Relaxed crystal structures

Hf(CN2)2 (Pbcn), relaxed in HSEsol:
{"group": "Pbcn", "cell": {"a": 8.995, "b": 8.461, "c": 5.975}, "sites": [["Hf", "4c", 0, 0.1056, 0.25], ["C", "8d", 0.2343, 0.1507, 0.6142], ["N", "8d", 0.1218, 0.0743, 0.5608], ["N", "8d", 0.1582, 0.2761, 0.1625]]}

Th2(CN2)N2 (P-3m1), relaxed in HSE06:
{"group": "P-3m1", "cell": {"a": 3.959, "c": 8.39}, "sites": [["Th", "2d", "1/3", "2/3", 0.3258], ["C", "1a", 0, 0, 0], ["N", "2c", 0, 0, 0.1459], ["N", "2d", "1/3", "2/3", 0.6055]]}
